Relaxed crystal structures

Sr2Mn2SbAsF2 (P4mm), relaxed in r2SCAN:
{"group": "P4mm", "cell": {"a": 4.22, "c": 9.316}, "sites": [["Sr", "1a", 0, 0, 0.144], ["Sr", "1b", 0.5, 0.5, 0.8569], ["Mn", "2c", 0.5, 0, 0.4783], ["As", "1b", 0.5, 0.5, 0.3207], ["Sb", "1a", 0, 0, 0.6631], ["F", "2c", 0.5, 0, -0.0005]]}

Sr2MnZnSb2F2 (P-4m2), relaxed in r2SCAN:
{"group": "P-4m2", "cell": {"a": 4.293, "c": 9.516}, "sites": [["Sr", "2g", 0, 0.5, 0.1374], ["Mn", "1d", 0, 0, 0.5], ["Zn", "1c", 0.5, 0.5, 0.5], ["Sb", "2g", 0, 0.5, 0.6778], ["F", "1a", 0, 0, 0], ["F", "1b", 0.5, 0.5, 0]]}

Ca2MnZnSb2F2 (P-4m2), relaxed in r2SCAN:
{"group": "P-4m2", "cell": {"a": 4.143, "c": 9.272}, "sites": [["Ca", "2g", 0, 0.5, 0.1284], ["Mn", "1d", 0, 0, 0.5], ["Zn", "1c", 0.5, 0.5, 0.5], ["Sb", "2g", 0, 0.5, 0.6888], ["F", "1a", 0, 0, 0], ["F", "1b", 0.5, 0.5, 0]]}

Ca2MnCdSb2F2 (P-4m2), relaxed in r2SCAN:
{"group": "P-4m2", "cell": {"a": 4.248, "c": 9.302}, "sites": [["Ca", "2g", 0, 0.5, 0.1223], ["Mn", "1d", 0, 0, 0.5], ["Cd", "1c", 0.5, 0.5, 0.5], ["Sb", "2g", 0, 0.5, 0.699], ["F", "1a", 0, 0, 0], ["F", "1b", 0.5, 0.5, 0]]}

Ca2MnZnSb2F2 (Pccm), relaxed in r2SCAN:
{"group": "Pccm", "cell": {"a": 5.836, "b": 9.241, "c": 5.916}, "sites": [["Ca", "4q", 0.2514, 0.1279, 0], ["Mn", "2g", 0, 0.5, 0.25], ["Zn", "2h", 0.5, 0.5, 0.25], ["Sb", "4q", 0.2491, 0.6883, 0], ["F", "2e", 0, 0, 0.25], ["F", "2f", 0.5, 0, 0.25]]}

Ca2MnZnSb2F2 (R3m), relaxed in r2SCAN:
{"group": "R3m", "cell": {"a": 4.298, "c": 32.253}, "sites": [["Ca", "3a", 0, 0, 0.376], ["Ca", "3a", 0, 0, 0.6168], ["Mn", "3a", 0, 0, 0.1901], ["Zn", "3a", 0, 0, 0.8028], ["Sb", "3a", 0, 0, 0.1054], ["Sb", "3a", 0, 0, 0.8889], ["F", "3a", 0, 0, 0.3073], ["F", "3a", 0, 0, 0.6864]]}
